Relaxed crystal structures

ErCuO2 (P63/mmc), relaxed in r2SCAN:
{"group": "P6_3/mmc", "cell": {"a": 3.472, "c": 11.333}, "sites": [["Cu", "2c", "1/3", "2/3", 0.25], ["Er", "2a", 0, 0, 0], ["O", "4f", "1/3", "2/3", 0.0902]]}

TmCuO2 (Pnnm), relaxed in r2SCAN:
{"group": "Pnnm", "cell": {"a": 5.751, "b": 5.139, "c": 3.405}, "sites": [["Tm", "2a", 0, 0, 0], ["Cu", "2d", 0.5, 0, 0], ["O", "4g", 0.3183, 0.2921, 0]]}

TmCuO2 (P63/mmc), relaxed in r2SCAN:
{"group": "P6_3/mmc", "cell": {"a": 3.441, "c": 22.663}, "sites": [["Cu", "2a", 0, 0, 0], ["Cu", "2c", "1/3", "2/3", 0.25], ["Tm", "4f", "1/3", "2/3", 0.625], ["O", "4e", 0, 0, 0.08], ["O", "4f", "1/3", "2/3", 0.17]]}
